Relaxed structures: amorphous Ta66Hf18Sr11Sc5 oxide

A learned potential made each cell by melting and quenching, and DFT then relaxed it at 0 K.

A cell of the glass, with its volume free (Hf6O68Sc2Sr3Ta20), relaxed in r2SCAN+rVV10:
99
Lattice="11.1301 0 0 0 11.1301 0 0 0 11.1301" pbc="T T T"
O 8.502 6.34 0.009
Ta 0.472 1.174 0.238
O 4.831 11.045 0.209
Ta 8.572 8.207 0.366
O 7.32 9.676 0.439
O 5.02 7.134 0.515
O 0.767 10.492 0.526
O 3.67 3.473 0.573
O 10.591 2.849 0.697
O 7.769 1.04 1.22
O 8.423 3.859 1.201
Sr 6.519 5.239 1.202
Hf 1.032 8.613 1.237
O 3.021 8.647 1.309
Ta 6.253 10.907 1.451
O 1.906 1.812 1.554
O 10.808 5.431 1.673
O 9.806 8.437 1.759
Ta 9.059 2.233 1.877
O 7.364 7.544 1.955
Ta 4.481 7.916 2.245
O 10.678 1.002 2.283
O 2.347 5.198 2.282
Ta 2.925 3.444 2.405
O 5.578 9.429 2.491
O 5.762 0.917 2.894
O 5.048 6.229 2.933
O 1.023 7.597 2.923
O 4.71 3.645 3.228
Ta 0.642 5.783 3.316
Ta 1.116 1.299 3.435
O 1.192 3.318 3.417
Ta 8.476 7.777 3.428
O 1.754 10.573 3.492
O 8.75 2.441 3.675
O 3.075 1.834 3.798
O 3.409 8.196 3.849
O 8.338 9.717 3.772
O 7.712 5.838 3.881
O 10.036 6.964 4.038
Hf 4.977 1.887 4.399
O 10.502 4.68 4.472
Hf 5.647 5.18 4.58
O 1.771 5.767 4.894
Ta 2.694 9.567 4.857
O 6.468 3.196 5.047
O 0.591 1.424 5.21
O 4.117 10.726 5.222
O 7.798 7.949 5.346
Ta 9.035 5.495 5.37
O 5.11 7.033 5.367
O 6.706 0.455 5.521
O 9.199 0.426 5.552
Hf 8.13 2.174 5.581
Ta 8.018 9.996 5.63
O 4.242 4.624 5.856
O 1.175 10.017 6.045
Sr 0.917 3.756 6.144
Sc 3.17 6.315 6.195
O 8.986 3.807 6.269
O 7.009 5.592 6.317
O 4.752 1.784 6.516
O 2.846 8.383 6.481
Sc 10.912 0.208 6.633
O 9.845 6.486 6.685
O 6.323 9.431 6.66
Ta 6.344 7.365 6.798
Ta 5.216 0.041 6.906
O 9.338 9.514 6.966
O 10.676 2.076 7.616
O 7.774 1.813 7.713
Sr 5.763 3.773 7.744
O 1.863 5.671 7.684
O 4.817 6.75 7.876
Ta 1.821 9.433 7.938
O 3.592 10.547 7.857
O 7.612 7.43 8.232
Hf 9.556 7.808 8.203
O 0.615 7.984 8.251
O 0.672 10.778 8.379
O 5.74 0.111 8.735
O 3.593 3.34 8.687
Ta 9.288 2.086 8.822
O 10.318 6.108 9.311
Ta 1.078 6.295 9.307
O 9.035 3.706 9.582
O 5.42 8.575 9.596
O 2.792 9.116 9.634
Ta 4.462 10.099 9.69
Ta 4.717 6.603 9.844
O 5.813 5.18 9.918
O 3.027 5.757 10.033
O 9.516 8.755 9.994
O 1.7 1.895 10.112
Ta 2.613 3.599 10.143
O 9.979 0.964 10.197
O 0.832 4.484 10.151
O 1.014 7.357 10.902
Hf 9.941 4.827 11.119

A cell of the glass, with its volume free (Hf5O68ScSr4Ta21), relaxed in r2SCAN+rVV10:
99
Lattice="11.2261 0 0 0 11.2261 0 0 0 11.2261" pbc="T T T"
O 8.681 3.917 0.134
O 2.013 10.669 0.073
O 11.149 0.805 0.253
O 5.246 4.37 0.393
O 2.618 6.061 0.847
O 10.349 9.533 0.763
O 4.927 10.345 0.787
O 3.184 1.476 0.936
O 0.593 3.09 0.891
O 10.141 6.462 0.936
Sr 8.072 9.741 0.886
O 7.167 2.302 1.141
O 5.251 7.197 1.071
Ta 0.843 9.345 1.159
Ta 1.396 1.205 1.439
O 7.469 5.471 1.576
O 2.846 8.542 1.557
O 9.71 2.486 2.003
Ta 5.373 5.407 1.997
Sr 5.172 1.463 2.248
Ta 4.606 9.011 2.19
Ta 7.987 3.635 2.277
O 1.085 10.842 2.422
O 0.639 8.019 2.641
Hf 2.371 6.807 2.743
O 8.867 8.211 2.724
O 6.473 8.958 2.735
Ta 0.069 3.643 2.771
O 0.885 5.357 2.803
O 6.077 3.78 2.905
O 9.647 4.795 2.875
O 3.792 5.327 3.035
Hf 10.239 6.798 2.984
O 1.412 2.233 3.079
O 4.299 10.373 3.494
O 3.999 7.807 3.637
O 6.041 6.359 3.696
Ta 7.423 7.771 3.978
O 8.233 3.201 4.136
O 6.532 0.57 4.288
O 4.071 1.551 4.422
O 8.606 6.358 4.405
O 11.042 3.51 4.663
O 9.694 0.099 4.967
O 10.938 6.536 4.97
O 2.372 6.77 5.082
Hf 9.317 4.581 5.163
Ta 4.499 6.508 5.167
O 8.149 9.111 5.214
Ta 4.633 11.172 5.243
Sr 2.25 2.864 5.378
Sr 6.088 3.076 5.369
Ta 7.825 11.134 5.504
O 4.385 4.758 5.584
O 6.261 7.629 5.682
O 1.25 0.652 5.86
Ta 0.893 7.361 6.202
O 0.112 9.135 6.2
O 6.143 10.28 6.198
O 7.573 4.703 6.274
Ta 10.999 11.016 6.3
O 3.641 9.956 6.422
O 7.891 1.503 6.529
O 4.75 1.319 6.743
O 4.231 7.155 6.924
Ta 7.262 8.585 7.13
O 9.911 4.367 7.153
O 8.326 10.253 7.443
O 1.447 3.506 7.512
O 0.426 6.219 7.517
O 8.204 7.093 7.641
O 10.24 0.713 7.799
O 1.997 8.243 7.831
Ta 3.76 8.722 7.905
Hf 8.176 5.011 8.099
Ta 8.405 1.1 8.43
Ta 0.242 4.432 8.41
O 5.945 8.439 8.487
Ta 4.945 1.605 8.588
O 6.602 0.572 8.684
O 7.989 2.984 8.813
O 5.405 3.36 8.771
O 3.206 1.243 9.258
O 4.003 10.007 9.368
O 9.639 5.62 9.499
O 10.763 3.079 9.632
O 3.88 7.277 9.649
O 1.396 5.281 9.714
O 6.959 5.355 9.821
Sc 5.873 7.093 10.216
O 8.842 1.046 10.345
Ta 2.228 6.756 10.444
O 5.335 1.464 10.634
Hf 6.56 3.265 10.577
Ta 3.699 0.076 10.739
O 1.092 8.161 10.781
O 7.726 7.627 10.889
Ta 8.727 5.993 11.109
Ta 10.077 2.326 11.188

A cell of the glass, with its volume free (Hf6O68Sc2Sr3Ta20), relaxed in r2SCAN+rVV10:
99
Lattice="10.9958 0 0 0 10.9958 0 0 0 10.9958" pbc="T T T"
Hf 7.206 3.197 0.01
O 3.786 5.999 0.15
Ta 5.691 6.495 0.235
O 0.429 0.778 0.431
O 8.855 1.774 0.427
O 6.89 7.997 0.458
O 3.335 1.16 0.863
O 10.204 5.155 0.876
O 5.47 2.929 0.984
O 10.894 8.063 1.186
O 9.193 10.192 1.173
O 6.471 0.589 1.266
O 2.048 9.776 1.35
Hf 5.977 9.575 1.434
Ta 0.062 9.954 1.375
O 1.764 4.689 1.54
Ta 0.836 6.417 1.719
O 7.925 3.708 1.793
Ta 4.773 1.469 1.919
O 5.493 5.544 1.923
O 4.75 7.97 1.913
Sc 8.31 0.807 2.167
Ta 9.076 5.055 2.428
O 2.377 7.139 2.567
O 4.575 10.527 2.554
O 7.966 6.43 2.661
Sc 3.201 9.128 2.935
O 10.001 1.635 3.017
O 10.672 6.223 3.132
O 7.299 9.847 3.077
Ta 4.364 6.326 3.214
O 0.089 9.954 3.307
O 4.126 2.207 3.577
O 7.228 1.319 3.905
O 3.355 4.879 3.928
Sr 9.019 8.175 3.857
O 9.462 4.144 4.067
O 1.377 3.059 4.231
Ta 10.573 2.602 4.447
O 5.779 6.1 4.48
O 4.115 7.917 4.45
O 2.473 10.262 4.503
Ta 7.069 10.705 4.828
Ta 3.23 3.218 4.899
Ta 0.687 10.109 5.232
O 5.171 10.786 5.167
O 8.927 10.433 5.316
O 0.139 0.937 5.417
O 6.831 8.663 5.418
Sr 7.487 4.395 5.53
O 10.946 8.359 5.46
O 0.846 5.932 5.683
O 4.796 3.791 5.894
O 8.881 6.457 5.87
Ta 5.479 7.476 5.887
O 3.126 1.492 6.133
O 9.45 2.606 6.083
Ta 3.704 10.723 6.303
O 3.799 6.143 6.559
O 2.164 3.756 6.699
Ta 10.428 6.891 6.672
O 2.047 9.793 6.744
O 7.284 0.771 6.785
Hf 9.413 0.767 6.815
O 4.564 8.807 7.049
Ta 2.062 5.733 7.101
O 6.255 6.182 7.088
O 10.858 10.35 7.213
O 6.701 3.456 7.662
Hf 4.979 4.704 7.664
O 1.608 7.442 7.814
O 4.687 0.186 7.94
O 10.943 5.42 7.99
Ta 6.086 1.691 8.059
O 10.248 8.142 8.135
O 4.436 2.736 8.302
Ta 0.967 9.197 8.377
Hf 2.422 2.671 8.522
O 2.975 4.95 8.728
O 9.703 1.047 8.826
O 6.739 9.613 8.92
O 1.869 0.868 9.013
Ta 4.983 9.176 9.006
O 2.829 9.359 9.169
O 5.104 7.37 9.525
O 6.756 1.624 9.722
O 0.645 3.364 9.72
O 8.951 6.448 9.748
Ta 10.23 5.23 9.818
O 9.113 3.646 9.895
Sr 8.753 8.817 9.98
O 0.453 9.645 10.145
Ta 10.345 1.949 10.286
O 3.081 3.084 10.396
O 6.467 5.019 10.36
O 0.983 6.093 10.507
Hf 2.531 10.77 10.638
Ta 2.478 4.774 10.78
O 4.632 10.018 10.761

A cell of the glass, with its volume free (Hf5O68ScSr4Ta21), relaxed in r2SCAN+rVV10:
99
Lattice="11.0229 0 0 0 11.0229 0 0 0 11.0229" pbc="T T T"
O 4.553 5.045 0.086
O 1.475 9.477 0.145
O 5.751 0.546 0.228
O 7.723 2.921 0.428
Ta 6.335 4.176 0.498
O 3.297 0.065 0.624
O 8.689 0.734 0.7
O 8.639 6.995 0.65
O 2.747 7.229 0.694
Ta 3.38 9.188 0.688
O 2.394 2.662 0.944
Ta 4.215 1.661 0.98
Ta 2.967 5.416 0.995
O 10.45 3.007 1.073
Sr 0.233 7.778 1.309
O 0.99 5.038 1.592
O 5.379 3.028 1.693
O 6.788 5.498 1.688
O 4.909 9.019 1.804
O 10.438 9.921 1.95
O 7.722 8.997 2.107
Ta 8.818 10.608 2.109
Ta 7.937 6.9 2.447
Sc 0.947 2.896 2.522
O 2.527 9.613 2.61
O 3.403 5.42 2.807
O 3.825 1.271 2.881
O 9.623 7.5 3.114
O 6.897 0.269 3.194
O 1.118 1.019 3.335
Hf 6.065 9.358 3.352
O 6.472 7.386 3.604
O 9.33 0.562 3.71
O 8.355 5.329 3.681
O 1.192 7.406 3.684
Ta 2.895 10.938 3.772
O 10.427 2.82 4.051
O 2.029 3.621 4.12
Hf 2.08 5.745 4.434
O 7.74 2.895 4.629
Sr 5.903 4.938 4.585
O 10.905 5.497 4.619
O 4.524 10.07 4.559
Ta 10.603 7.654 4.749
Ta 7.649 1.066 4.797
Ta 9.479 4.246 4.806
Ta 10.999 0.742 4.909
O 7.499 9.567 5.046
O 3.669 6.803 5.236
O 10.567 9.526 5.172
O 1.609 10.631 5.216
O 8.97 7.205 5.74
O 3.449 1.148 5.84
O 4.273 3.691 5.846
O 6.252 0.798 6.042
Ta 2.536 3.096 5.97
O 9.176 0.903 6.086
O 0.791 1.929 6.054
O 1.92 4.883 6.322
O 0.795 7.45 6.312
O 6.221 6.913 6.364
Ta 7.607 8.331 6.431
Ta 4.637 10.915 6.608
O 9.451 4.253 6.686
Ta 4.454 7.651 6.71
Hf 1.198 9.336 6.737
O 3.295 9.304 6.76
O 6.827 4.268 7.059
O 5.768 9.216 7.068
O 10.96 10.569 7.687
O 8.54 9.174 7.827
O 2.599 2.955 7.993
Hf 9.038 0.37 8.063
O 3.901 6.629 8.092
Ta 8.186 4.429 8.244
Sr 4.757 4.273 8.305
Sr 1.47 6.277 8.325
O 4.643 0.267 8.414
O 8.391 6.352 8.449
O 8.683 2.42 8.711
O 1.428 8.77 8.657
O 7.235 0.211 8.808
O 1.769 0.675 9.564
O 6.722 4.472 9.654
Ta 0.538 10.12 9.683
O 10.129 0.615 9.768
Ta 2.206 2.454 9.758
O 0.303 2.947 9.78
Hf 8.574 7.803 9.835
Ta 5.858 10.422 9.789
O 9.347 4.326 10.148
O 6.964 8.895 10.137
O 4.304 9.192 10.084
O 4.125 2.486 10.19
O 2.034 4.658 10.246
O 10.954 6.353 10.247
O 10.059 9.038 10.16
Ta 9.34 2.268 10.631
Ta 0.102 4.62 10.873

A cell of the glass, with its volume free (Hf6O68Sc2Sr3Ta20), relaxed in r2SCAN+rVV10:
99
Lattice="11.0986 0 0 0 11.0986 0 0 0 11.0986" pbc="T T T"
Ta 0.516 3.792 0.172
O 3.563 10.868 0.558
O 1.324 5.429 0.734
O 1.143 10.667 0.82
O 10.082 2.781 0.897
O 7.154 2.197 1.095
O 5.976 4.915 1.096
Ta 6.853 9.18 1.068
O 3.902 2.519 1.204
O 8.219 7.761 1.247
O 2.485 7.99 1.164
Sr 10.16 9.634 1.322
O 6.086 11.061 1.283
O 5.272 8.162 1.625
O 9.225 0.645 2.097
O 1.029 3.224 2.209
Hf 2.634 10.039 2.186
O 8.527 5.06 2.32
Ta 2.007 6.443 2.256
Hf 6.901 3.789 2.433
O 3.283 5.016 2.409
Ta 7.348 0.812 2.571
Ta 2.923 3.142 2.625
O 7.529 9.884 2.722
Ta 10.167 2.312 2.77
O 0.154 6.424 2.845
Ta 8.505 6.828 2.932
O 2.735 0.826 3.118
O 5.79 2.048 3.118
O 8.339 2.495 3.404
O 9.655 8.489 3.435
O 0.987 9.655 3.449
O 6.806 7.073 3.485
O 4.361 10.025 3.477
O 2.965 7.696 3.604
O 0.024 1.132 3.769
Hf 5.076 8.094 3.795
O 6.244 4.51 4.176
Hf 4.538 0.88 4.278
O 3.501 2.805 4.346
O 10.489 3.699 4.31
O 1.84 5.482 4.426
O 6.771 0.389 4.563
Ta 10.939 5.538 4.664
O 9.222 6.271 4.703
Ta 10.87 9.063 4.767
Sc 1.596 0.838 5
O 4.56 6.722 5.247
O 6.152 8.895 5.327
O 0.517 7.46 5.399
Ta 2.758 6.795 5.554
O 9.211 9.629 5.837
Ta 7.364 10.167 5.776
O 3.434 0.611 5.857
Ta 6.663 4.2 5.933
O 0.52 10.488 5.956
O 8.401 3.577 6.066
O 0.999 2.332 6.225
Ta 10.272 2.906 6.353
O 9.642 1.136 6.502
O 5.573 2.872 6.468
O 10.988 4.975 6.509
O 2.582 8.476 6.569
O 6.593 5.851 6.937
O 2.64 5.731 7.102
O 6.755 10.83 7.358
Sr 3.404 2.503 7.464
Ta 10.544 10.896 7.658
O 11.057 9.078 8.052
O 10.102 3.279 8.183
Ta 1.747 8.444 8.258
O 7.31 8.475 8.253
O 9.175 6.463 8.398
Ta 7.312 6.587 8.492
Hf 10.706 5.247 8.57
O 4.316 4.594 8.68
O 0.684 0.582 8.777
O 9.031 10.901 8.77
O 0.992 6.767 8.893
Ta 2.836 5.633 9.124
O 3.364 7.541 9.051
Ta 7.241 10.192 9.232
O 1.452 4.297 9.398
O 2.24 9.779 9.435
O 7.301 4.838 9.48
O 3.59 1.192 9.616
O 6.538 0.734 9.759
O 5.931 6.822 9.881
Sr 8.313 2.612 10.02
O 5.597 3.004 10.223
Ta 2.026 0.396 10.386
O 10.168 4.655 10.398
Ta 5.554 4.838 10.378
O 5.799 9.332 10.408
O 1.332 2.132 10.823
O 3.791 5.815 10.828
Sc 4.331 7.896 10.829
O 8.213 9.867 10.908
Hf 5.063 1.265 11.088

A cell of the glass, with its volume free (Hf6O69ScSr3Ta21), relaxed in r2SCAN+rVV10:
100
Lattice="11.2547 0 0 0 11.2547 0 0 0 11.2547" pbc="T T T"
O 2.888 3.541 0.027
Sr 7.542 5.921 0.308
O 2.509 6.505 0.352
O 4.878 5.438 0.53
O 1.599 9.36 0.494
O 3.547 10.962 0.454
Sr 9.968 1.359 1.171
Ta 4.05 7.26 1.167
O 0.582 4.328 1.349
O 4.954 2.678 1.48
O 5.884 7.259 1.835
O 7.165 10.316 1.786
Ta 2.243 10.416 1.896
O 2.561 1.224 1.989
O 0.352 11.071 2.101
O 3.571 8.997 2.23
O 9.326 3.428 2.278
O 7.06 5.001 2.753
O 7.35 1.902 2.943
O 9.909 6.08 2.92
O 3.388 6.671 2.981
O 5.125 0.435 3.085
Hf 10.999 4.395 3.094
O 10.733 8.634 3.071
Ta 3.952 2.045 3.196
O 7.927 8.039 3.214
O 9.213 0.007 3.309
Ta 6.996 0.063 3.264
O 3.221 3.837 3.271
Ta 7.93 3.582 3.545
Ta 6.416 6.892 3.687
Ta 10.803 10.414 3.732
O 1.803 10.011 3.818
O 0.19 2.57 4.076
Ta 9.533 7.484 4.103
Sc 3.468 8.551 4.246
O 1.106 5.222 4.311
Ta 2.934 5.404 4.335
O 5.235 2.663 4.548
O 5.394 8.156 4.474
O 2.841 1.339 4.586
O 9.535 3.978 4.727
O 5.122 5.448 4.653
O 7.772 6.491 5.051
O 7.149 10.934 5.149
O 9.908 9.263 5.27
O 0.177 0.147 5.405
O 3.837 10.093 5.422
O 7.288 3.828 5.491
O 2.564 7.161 5.467
O 10.164 6.542 5.647
Ta 2.323 11.078 5.61
Ta 10.728 2.488 5.779
Ta 5.363 3.958 5.922
O 9.144 1.464 5.985
O 3.343 4.471 6.046
Hf 8.789 5.273 6.321
O 1.396 9.41 6.435
Ta 7.71 0.403 6.8
O 1.019 2.439 6.962
O 10.289 3.988 7.044
Ta 10.719 9.719 6.991
O 2.833 0.46 7.296
O 4.553 2.781 7.34
O 6.101 5.255 7.272
Ta 1.867 7.536 7.297
O 5.887 0.331 7.485
O 8.722 10.3 7.488
O 1.584 5.739 7.65
O 3.865 7.347 7.719
O 11.112 8.075 7.722
Hf 2.496 3.848 7.823
O 7.56 2.051 8.011
O 11.081 11.167 8.131
Ta 4.328 1.008 8.338
O 8.888 5.664 8.278
Ta 5.063 6.185 8.542
Hf 0.599 1.54 8.962
O 2.635 2.181 9.023
O 2.059 8.409 9.025
O 9.965 2.443 9.111
Ta 10.238 4.601 9.087
O 0.9 3.862 9.228
O 3.926 4.774 9.2
O 4.291 10.498 9.202
Ta 8.048 2.56 9.728
O 6.227 6.886 9.718
O 1.847 0.003 9.808
O 4.714 1.722 10.168
O 11.031 5.886 10.195
Ta 2.803 9.644 10.18
O 6.557 3.73 10.306
O 9.031 4.132 10.526
O 7.964 1.134 10.843
O 0.655 1.781 11.001
Hf 1.402 4.999 11.027
O 4.255 8.503 10.999
Hf 2.623 1.511 11.138
Sr 5.944 10.694 11.087
Ta 4.829 3.685 11.179
